Relaxed structures from a DFT study of randomly placed Cu atoms on Al sites in CuAl (C2/m); 12.0 per 100 lattice sites, or 24% of the Al sites

They can include metastable forms, forms that only their symmetry keeps from distorting, and reference structures, such as a clean host or a free molecule. Many lattices were held, and may come from another functional. Learned potentials proposed many of the starting structures, and made any amorphous part.

A periodic cell (76 Al and 124 Cu atoms), relaxed in PBEsol with the lattice free:
200
Lattice="-1.6925 6.0812 10.8427 3.8492 12.2339 -5.4176 -14.049 2.0281 -5.6238" pbc="T T T"
Cu -10.08 10.183 -8.502
Al -10.077 14.204 -8.529
Al -6.181 14.247 -8.249
Al -8.216 11.935 -8.033
Cu -11.899 6.095 -6.9
Cu -11.898 10.178 -6.925
Cu -10.289 16.281 -6.871
Cu -10.3 8.159 -6.794
Cu -10.305 12.189 -6.795
Cu -5.92 12.221 -6.827
Cu -4.311 14.284 -6.752
Cu -4.309 10.196 -6.741
Al -9.412 6.106 -5.673
Al -12.706 8.141 -5.667
Al -9.509 14.248 -5.685
Al -12.741 4.074 -5.552
Cu -8.069 8.128 -5.557
Al -3.532 8.157 -5.569
Cu -9.449 10.181 -5.632
Al -3.537 12.222 -5.551
Cu -8.075 12.251 -5.554
Al -6.724 10.185 -5.496
Cu -2.103 10.195 -5.462
Cu -2.127 14.236 -5.51
Al -6.662 14.264 -5.492
Al -0.674 12.235 -5.297
Cu -11.79 10.177 -4.466
Cu -11.846 2.049 -4.355
Cu -11.847 6.122 -4.373
Cu -11.803 14.208 -4.399
Cu -10.245 16.275 -4.351
Cu -10.229 4.07 -4.29
Cu -4.282 6.11 -4.26
Cu -10.234 8.137 -4.315
Cu -5.866 8.134 -4.307
Cu -10.218 12.202 -4.287
Cu -5.887 12.232 -4.313
Cu 0.101 10.142 -4.244
Cu -4.239 10.178 -4.204
Cu -4.258 14.214 -4.194
Cu 1.698 12.214 -4.139
Al -7.97 8.434 -3.088
Al -7.956 11.919 -3.061
Al -7.928 4.069 -3.031
Al -1.917 14.119 -2.977
Cu -7.927 16.271 -3.019
Al -3.891 4.139 -2.866
Al -9.972 6.146 -2.884
Cu -2.01 6.13 -2.899
Cu -10.01 10.17 -2.869
Al -9.855 14.26 -2.949
Al -9.911 18.253 -2.934
Al -3.992 8.13 -2.792
Al -1.845 10.241 -2.82
Al -6.122 2.03 -2.667
Al -12.059 4.104 -2.674
Al -6.117 6.138 -2.669
Al -12.023 8.412 -2.688
Al 1.853 10.187 -2.652
Al -12.09 12.112 -2.709
Al -4.176 12.166 -2.698
Cu -6.08 10.172 -2.641
Cu -0.118 12.231 -2.564
Al 1.779 14.211 -2.631
Al -6.15 14.378 -2.63
Al -0.127 7.836 -2.461
Cu -9.785 12.226 -1.476
Cu -9.777 16.27 -1.479
Cu -3.845 2.047 -1.366
Cu -9.776 4.068 -1.44
Cu -9.746 8.13 -1.435
Cu -3.799 10.158 -1.356
Cu -3.795 14.241 -1.395
Cu -8.161 6.064 -1.335
Cu -3.822 6.11 -1.325
Cu -8.197 10.181 -1.273
Cu -2.216 12.201 -1.255
Cu 2.181 12.196 -1.261
Cu -8.168 14.243 -1.303
Cu -2.158 16.256 -1.304
Cu -8.153 18.329 -1.348
Cu -2.223 4.033 -1.201
Cu -2.207 8.17 -1.208
Al -13.254 10.173 -0.366
Al -13.342 6.083 -0.29
Cu -11.912 8.104 -0.179
Al -7.375 8.144 -0.168
Cu -10.522 10.165 -0.18
Cu -11.908 12.221 -0.191
Al -7.361 12.199 -0.154
Al -1.281 14.233 -0.153
Cu -11.903 16.268 -0.218
Al -7.265 16.28 -0.152
Cu -11.92 4.062 -0.149
Cu -7.374 4.061 -0.069
Al -10.487 6.097 -0.081
Cu -5.98 6.13 -0.113
Cu -1.414 6.103 -0.09
Cu -5.949 10.173 -0.096
Cu -1.387 10.181 -0.051
Al -10.499 14.235 -0.101
Cu -5.938 14.21 -0.122
Cu -4.532 16.273 -0.132
Al -10.488 18.303 -0.101
Cu -1.405 2.021 0.012
Al -4.658 4.084 -0.046
Cu -0.019 4.07 -0.041
Al -4.548 8.139 0.024
Cu -0.012 8.128 0.018
Cu 0.029 12.218 -0.021
Cu 1.457 14.246 0.025
Al 1.3 10.165 0.116
Al -4.516 12.198 0.068
Cu -9.66 16.267 1.009
Cu -3.742 2.104 1.123
Cu -9.684 4.05 1.073
Cu -14.056 8.117 1.082
Cu -9.706 8.161 1.089
Cu -3.693 10.149 1.126
Cu -9.706 12.174 1.07
Cu -3.716 14.284 1.142
Cu -8.111 18.324 1.15
Cu -8.116 6.132 1.206
Cu -3.734 6.102 1.17
Cu -8.085 10.164 1.209
Cu -2.129 12.207 1.23
Cu -8.107 14.214 1.202
Cu -2.101 16.257 1.214
Cu -2.151 4.059 1.262
Cu -2.119 8.118 1.27
Al -11.778 8.118 2.338
Al -11.818 12.39 2.298
Al -5.858 18.212 2.346
Al 0.085 4.213 2.438
Al -5.825 6.172 2.393
Cu -5.793 10.146 2.446
Al -5.834 14.267 2.375
Cu 0.167 8.195 2.519
Al -13.833 10.173 2.495
Cu 0.167 12.13 2.53
Cu -13.796 14.214 2.484
Al 0.154 16.289 2.47
Al -7.785 4.044 2.552
Cu -1.831 6.105 2.615
Cu -1.774 10.169 2.58
Al -1.809 14.165 2.616
Cu -7.826 16.282 2.565
Al -7.953 8.157 2.726
Al -9.979 10.212 2.72
Al -7.944 12.183 2.707
Al -1.91 18.322 2.665
Al -9.962 5.924 2.793
Al 1.914 14.112 2.819
Al -9.905 14.556 2.835
Al -3.935 16.26 2.803
Al -3.915 4.198 2.881
Al -3.877 8.324 2.913
Al -3.89 11.929 2.908
Cu -7.626 6.065 4.028
Cu -13.596 8.113 3.958
Cu -12.011 10.143 4.043
Cu -7.611 14.264 4.019
Cu -1.653 4.045 4.097
Cu -6.013 8.088 4.121
Cu -1.658 8.148 4.071
Cu -7.591 10.162 4.058
Cu -6.004 12.231 4.092
Cu -1.671 12.191 4.083
Cu -1.671 16.276 4.079
Cu -0.048 6.105 4.174
Cu -0.096 10.184 4.231
Cu -0.067 14.266 4.225
Cu -0.054 18.333 4.17
Al -11.09 8.118 5.236
Al -5.149 10.156 5.155
Cu -9.766 6.089 5.281
Al -5.242 6.077 5.312
Al -2.367 6.1 5.291
Cu -9.751 10.155 5.274
Cu -8.338 12.19 5.312
Cu -3.796 4.073 5.378
Cu -8.336 8.119 5.352
Cu -3.804 8.094 5.418
Cu -2.426 10.151 5.355
Cu -3.803 12.211 5.408
Al 0.705 12.207 5.398
Al -2.4 14.216 5.447
Al 0.735 16.277 5.391
Cu 2.148 18.29 5.426
Cu -7.533 10.158 6.546
Cu -1.617 4.063 6.645
Cu -7.586 6.058 6.553
Cu -5.94 8.135 6.643
Cu -1.608 8.128 6.594
Cu -1.604 12.169 6.567
Cu -0.032 10.135 6.703
Cu -0.004 14.243 6.751
Al -3.624 8.142 7.972
Al -1.815 6.078 8.323
Al -1.88 10.404 8.291

A periodic cell (76 Al and 124 Cu atoms), relaxed in PBEsol with the lattice free:
200
Lattice="9.8008 -6.0768 -5.2767 -3.8657 -12.2491 5.4052 -10.2511 -2.029 -10.9668" pbc="T T T"
Al -0.278 -8.124 -13.736
Al -2.238 -10.228 -13.614
Al -4.477 -8.261 -13.398
Al -2.673 -14.259 -13.312
Cu -2.173 -8.126 -12.171
Cu -6.49 -4.039 -12.159
Cu -2.159 -12.19 -12.094
Cu -6.51 -8.113 -12.074
Cu -0.518 -6.149 -12.066
Cu -0.531 -10.123 -12.001
Cu 0.257 -12.203 -10.953
Al -5.714 -6.082 -10.971
Cu -4.304 -16.308 -10.86
Cu -4.292 -12.179 -10.873
Al -5.754 -10.176 -10.886
Al 0.284 -8.116 -10.853
Al 3.116 -8.099 -10.878
Al -8.82 -4.073 -10.869
Al -5.619 -14.251 -10.761
Al -2.865 -10.165 -10.788
Cu 1.678 -10.135 -10.756
Cu -4.295 -8.134 -10.849
Al -2.872 -6.082 -10.796
Cu -4.284 -4.084 -10.816
Cu -2.92 -14.251 -10.733
Cu -8.05 -14.224 -9.671
Cu -8.073 -10.169 -9.66
Cu -8.026 -6.116 -9.68
Cu -6.483 -16.294 -9.59
Cu -2.049 -16.292 -9.612
Cu -0.57 -14.237 -9.612
Cu -6.457 -12.194 -9.566
Cu -2.081 -12.2 -9.562
Cu -2.1 -8.123 -9.58
Cu -0.5 -6.1 -9.561
Cu -6.454 -4.058 -9.629
Cu -0.464 -10.145 -9.495
Cu -6.45 -8.138 -9.548
Al 0.145 -16.212 -8.44
Al 0.092 -12.287 -8.394
Al -4.24 -12.212 -8.375
Al -10.145 -10.138 -8.392
Cu -10.092 -6.116 -8.35
Cu -4.161 -16.286 -8.323
Al -4.166 -8.265 -8.274
Cu -4.131 -4.097 -8.297
Al -6.172 -18.284 -8.196
Cu -6.189 -14.265 -8.175
Cu 1.893 -14.265 -8.188
Al 1.889 -10.118 -8.238
Al -6.047 -6.06 -8.247
Cu 1.828 -6.102 -8.249
Cu -6.3 -10.174 -8.082
Al -0.18 -8.072 -8.117
Al -2.378 -14.368 -7.99
Al -8.229 -12.17 -7.955
Al -8.259 -4.163 -7.99
Al -2.304 -18.19 -7.917
Al -8.203 -16.14 -7.899
Al -2.268 -10.259 -7.862
Al -8.293 -8.058 -7.915
Al 3.644 -7.939 -7.878
Al -2.34 -5.986 -7.909
Cu -11.99 -14.272 -6.851
Cu -0.058 -18.286 -6.771
Cu -0.049 -14.248 -6.754
Cu -11.971 -10.23 -6.816
Cu -10.42 -8.163 -6.762
Cu -6.044 -8.138 -6.755
Cu -5.986 -4.088 -6.781
Cu -5.975 -16.302 -6.737
Cu -10.364 -12.261 -6.741
Cu -6.005 -12.209 -6.75
Cu -0.003 -10.172 -6.705
Cu 5.959 -8.102 -6.704
Cu -0.019 -6.078 -6.672
Cu -4.368 -1.982 -6.655
Cu -4.409 -14.203 -6.618
Cu 1.606 -12.151 -6.574
Cu -4.391 -10.173 -6.629
Cu -4.38 -6.22 -6.598
Cu 7.598 -6.085 -6.561
Cu 1.603 -3.969 -6.561
Cu 1.548 -16.323 -6.543
Cu 1.591 -8.162 -6.549
Cu -9.59 -10.205 -5.684
Al -3.604 -16.293 -5.644
Al -3.598 -4.09 -5.647
Cu -9.554 -14.28 -5.544
Al -6.855 -14.275 -5.544
Al 2.373 -14.234 -5.523
Al -12.679 -12.243 -5.48
Al -3.582 -12.213 -5.463
Al 2.391 -6.083 -5.55
Cu -2.179 -18.314 -5.385
Al -0.759 -16.291 -5.42
Cu -2.167 -14.258 -5.425
Cu -8.158 -12.205 -5.435
Al -0.73 -12.215 -5.417
Cu -6.717 -10.203 -5.385
Cu -2.151 -10.224 -5.384
Cu -8.165 -8.2 -5.408
Cu -3.518 -8.176 -5.394
Al -6.815 -6.134 -5.414
Cu -2.156 -6.074 -5.387
Cu 3.837 -4.063 -5.373
Cu -2.164 -2.062 -5.446
Cu 3.799 -12.191 -5.296
Al 2.407 -10.153 -5.341
Al 5.227 -10.141 -5.3
Al -0.858 -8.139 -5.314
Cu 3.829 -8.107 -5.327
Al 5.248 -6.089 -5.341
Al -0.735 -4.075 -5.232
Cu -11.873 -14.277 -4.305
Cu -5.921 -12.314 -4.309
Cu -5.874 -8.167 -4.311
Cu -5.9 -4.071 -4.268
Cu 0.067 -18.334 -4.222
Cu -5.901 -16.283 -4.232
Cu 0.024 -14.239 -4.184
Cu -10.279 -12.26 -4.224
Cu -4.303 -6.133 -4.151
Cu 0.09 -6.138 -4.175
Cu -4.287 -2.093 -4.162
Cu 1.625 -16.227 -4.057
Cu -4.278 -14.278 -4.092
Cu 6.027 -12.153 -4.125
Cu -4.329 -10.206 -4.145
Cu 0.038 -10.167 -4.124
Cu 6.07 -8.119 -4.132
Cu 1.701 -4.092 -4.097
Cu 1.654 -12.199 -4.028
Cu 7.649 -10.225 -3.968
Cu 1.65 -8.145 -4.05
Cu 7.663 -6.092 -4.004
Al 2.108 -18.32 -2.877
Al 3.989 -16.083 -2.851
Cu -9.919 -14.303 -2.897
Al -7.882 -12.279 -2.888
Al -2.089 -10.088 -2.874
Cu -1.981 -6.082 -2.856
Al 3.992 -4.027 -2.854
Al -1.906 -2.185 -2.947
Al -3.913 -16.373 -2.812
Al -1.984 -14.219 -2.812
Al 4.031 -12.293 -2.756
Cu -4.054 -8.171 -2.761
Cu 3.964 -8.139 -2.767
Al -3.986 -4.149 -2.816
Al -4.226 -12.184 -2.674
Cu -6.238 -10.177 -2.684
Al 1.974 -6.104 -2.696
Al -6.202 -14.462 -2.563
Al 1.81 -14.238 -2.607
Al -0.243 -16.481 -2.482
Cu 5.787 -14.265 -2.454
Al 1.853 -10.121 -2.523
Al -6.104 -6.35 -2.55
Cu -0.148 -4.085 -2.538
Al -0.19 -12.143 -2.406
Al 5.753 -9.976 -2.409
Al -0.201 -7.992 -2.43
Cu 2.104 -16.314 -1.268
Cu -3.916 -14.281 -1.343
Cu -3.914 -10.184 -1.322
Cu -3.858 -6.126 -1.344
Cu 2.143 -4.063 -1.262
Cu -2.298 -12.219 -1.197
Cu 2.119 -12.22 -1.21
Cu -2.269 -8.181 -1.185
Cu 2.127 -8.096 -1.199
Cu -2.237 -4.064 -1.21
Cu 3.701 -14.215 -1.104
Cu 3.739 -10.237 -1.083
Al -1.414 -6.115 -0.162
Cu -7.408 -12.233 -0.11
Cu -6.043 -10.167 -0.093
Al -1.402 -2.054 -0.109
Al 4.519 -16.276 0.003
Cu -1.414 -14.237 0.03
Al -4.714 -12.229 0.043
Cu -1.459 -10.185 -0.01
Al -4.577 -8.153 0.017
Cu -0.003 -4.072 0.036
Cu -0.03 -12.18 0.072
Cu 1.414 -10.17 0.091
Cu -0.021 -8.155 0.063
Al 1.375 -6.101 0.148
Al 1.298 -14.243 0.176
Cu -3.757 -14.232 1.14
Cu -3.783 -10.218 1.145
Cu 2.185 -16.314 1.296
Cu -2.183 -12.217 1.29
Cu -2.165 -8.087 1.289
Al -1.93 -14.296 2.648
Al 0.124 -12.189 2.567
Al -1.909 -10.138 2.617
Al -4.004 -12.212 2.869
Cu -3.868 -12.246 5.394

A periodic cell (76 Al and 124 Cu atoms), relaxed in PBEsol with the lattice free:
200
Lattice="8.1346 8.1471 5.5441 7.645 -0.0077 -10.686 -8.1485 12.2317 -5.54" pbc="T T T"
Al -0.402 12.335 -13.764
Al 1.637 14.132 -13.223
Al 3.023 8.12 -13.09
Al 1.669 10.759 -13.071
Cu -0.512 10.152 -12.071
Cu -2.148 12.194 -12.076
Cu 3.844 14.27 -12.069
Cu 5.308 4.071 -11.978
Cu 3.866 6.098 -12.02
Cu 5.327 8.155 -11.989
Cu 3.844 10.186 -12.018
Cu 5.391 12.211 -11.885
Cu 5.388 16.346 -11.902
Cu 0.264 12.213 -10.951
Al 6.347 14.245 -10.968
Al 6.222 6.102 -10.861
Al 6.286 2.056 -10.77
Al 0.344 8.133 -10.759
Al 6.242 10.165 -10.85
Cu -4.3 12.207 -10.832
Cu 3.061 12.229 -10.819
Al 3.072 16.27 -10.763
Al 6.217 18.359 -10.765
Cu 1.68 10.182 -10.743
Cu 7.657 12.178 -10.656
Cu 1.67 14.253 -10.725
Cu 7.633 16.336 -10.672
Cu 3.069 8.136 -10.586
Cu -0.5 10.192 -9.556
Cu -2.05 12.228 -9.573
Cu 3.931 14.238 -9.591
Cu -0.531 14.266 -9.605
Cu 3.935 6.135 -9.507
Cu 5.54 8.157 -9.461
Cu 3.891 10.223 -9.52
Cu 3.859 18.314 -9.482
Cu 5.52 4.049 -9.418
Cu 5.511 12.221 -9.423
Cu 5.492 16.3 -9.417
Al 1.744 6.346 -8.476
Al 0.103 12.283 -8.362
Al 7.792 3.889 -8.275
Al 1.776 10.003 -8.308
Al -4.14 12.237 -8.309
Cu 1.85 14.287 -8.195
Al -0.09 16.214 -8.191
Al 5.826 6.113 -8.057
Cu -0.275 8.171 -8.091
Al 7.899 8.191 -8.083
Al 7.962 12.191 -8.052
Al 5.834 14.251 -8.11
Al 7.912 16.32 -8.136
Al 5.755 10.198 -8.037
Al 3.515 12.32 -7.969
Al 5.75 18.33 -8.003
Al 3.595 4.143 -7.91
Al 3.728 8.138 -7.868
Cu 9.583 10.084 -7.857
Al -2.232 10.165 -7.881
Al -2.289 14.249 -7.914
Cu 9.469 14.296 -7.946
Al 3.594 16.151 -7.853
Al 5.549 2.039 -7.797
Al 11.584 8.204 -7.844
Al 9.685 5.953 -7.712
Al 10.918 12.221 -7.367
Cu 0.005 6.072 -6.778
Cu -6.027 12.228 -6.798
Cu -4.377 10.161 -6.683
Cu -0.008 10.24 -6.708
Cu -0.041 14.216 -6.701
Cu 1.583 4.054 -6.566
Cu 6.008 4.106 -6.59
Cu 1.612 8.141 -6.593
Cu 5.972 8.148 -6.592
Cu 5.937 12.239 -6.639
Cu 5.953 16.289 -6.623
Cu 7.596 2.016 -6.534
Cu 11.946 6.111 -6.497
Cu 7.603 6.156 -6.497
Cu 7.558 10.171 -6.488
Cu 11.989 10.177 -6.458
Cu 1.561 12.211 -6.507
Cu 7.521 14.29 -6.458
Cu 1.567 16.291 -6.505
Cu 13.535 8.165 -6.42
Cu -3.597 12.2 -5.541
Al 2.527 2.044 -5.356
Cu 3.838 4.098 -5.372
Al 8.383 4.057 -5.402
Cu -2.159 6.109 -5.436
Al 2.416 6.103 -5.411
Al -3.574 8.131 -5.407
Cu 3.818 8.143 -5.366
Al -0.727 8.167 -5.394
Cu -2.173 10.17 -5.407
Cu 3.794 12.186 -5.398
Cu -2.19 14.232 -5.41
Cu 9.811 14.201 -5.417
Cu 2.424 14.255 -5.381
Al -0.859 16.275 -5.391
Al 2.387 18.348 -5.399
Cu 8.433 8.161 -5.252
Al 2.378 10.173 -5.293
Cu 9.8 10.27 -5.348
Cu -0.779 12.224 -5.314
Cu 8.332 12.236 -5.35
Al 5.12 14.251 -5.28
Cu 3.805 16.333 -5.346
Cu 5.247 2.035 -5.229
Al 5.264 6.111 -5.239
Cu 9.807 6.065 -5.243
Al 5.249 10.195 -5.249
Al 5.261 18.331 -5.211
Al 11.104 8.161 -5.101
Cu 11.278 12.225 -4.962
Cu 0.084 6.12 -4.3
Cu -5.898 12.264 -4.319
Cu -4.34 14.225 -4.283
Cu 0.092 14.271 -4.269
Cu 0.058 10.203 -4.216
Cu 0.041 18.334 -4.184
Cu 6.059 4.067 -4.05
Cu 1.653 8.126 -4.065
Cu 6.048 8.148 -4.078
Cu -4.341 10.134 -4.117
Cu 1.656 12.215 -4.053
Cu 6.034 12.242 -4.08
Cu 6.03 16.265 -4.088
Cu 1.691 4.058 -4.05
Cu 7.659 6.078 -3.99
Cu 7.641 10.174 -4.035
Cu 12.048 10.15 -3.956
Cu 7.612 14.276 -4.009
Cu 1.664 16.297 -4.026
Cu 13.62 8.157 -3.896
Al -3.687 16.184 -3.086
Al -1.997 10.316 -2.953
Al -1.944 6.141 -2.939
Al 3.893 8.219 -2.888
Al 9.896 10.003 -2.863
Al 3.908 12.128 -2.891
Cu -3.903 12.256 -2.902
Cu -1.958 14.14 -2.919
Al 3.956 4.05 -2.827
Al 9.896 6.214 -2.757
Al 8.1 12.214 -2.788
Al 3.946 16.277 -2.84
Cu -0.228 4.127 -2.593
Cu 7.949 8.136 -2.613
Cu -0.221 8.202 -2.567
Cu 1.805 10.171 -2.613
Cu -0.21 12.263 -2.553
Al 1.793 14.192 -2.605
Al 1.86 18.341 -2.627
Al 1.617 6.103 -2.535
Al -0.256 16.176 -2.535
Al 1.572 2.137 -2.388
Al 5.874 6.193 -2.378
Al 5.91 10.122 -2.376
Al 5.837 14.265 -2.374
Al 11.85 8.09 -2.234
Cu 2.128 8.143 -1.266
Cu 2.143 12.195 -1.272
Cu 2.091 16.294 -1.301
Cu 3.708 2.013 -1.181
Cu 2.185 4.123 -1.182
Cu 3.727 6.139 -1.225
Cu 8.125 6.064 -1.161
Cu 3.768 10.19 -1.181
Cu 8.156 10.221 -1.194
Cu 3.719 14.267 -1.108
Cu 9.75 8.176 -1.017
Cu -0.007 4.098 -0.076
Cu 4.556 4.07 -0.088
Cu 0.002 8.136 -0.011
Al 7.394 8.138 0.024
Al 4.543 8.16 0.015
Cu 1.362 14.245 0.014
Cu 1.376 2.06 0.15
Cu 5.961 6.122 0.102
Al 1.445 10.179 0.083
Cu 5.978 10.187 0.112
Al 4.56 12.231 0.069
Al 1.423 6.093 0.18
Al 7.402 12.209 0.223
Al 1.429 18.35 0.174
Cu 2.247 16.238 1.139
Cu 2.239 8.127 1.215
Cu 2.264 12.257 1.166
Cu 2.294 4.042 1.306
Cu 8.231 10.122 1.301
Cu 3.836 6.123 1.357
Cu 3.855 10.248 1.412
Cu 9.855 8.175 1.522
Cu 3.88 14.221 1.501
Al 6.113 6.195 2.594
Al 6.15 10.359 2.595
Al 7.952 8.137 3.013
Cu 8.13 8.15 5.529
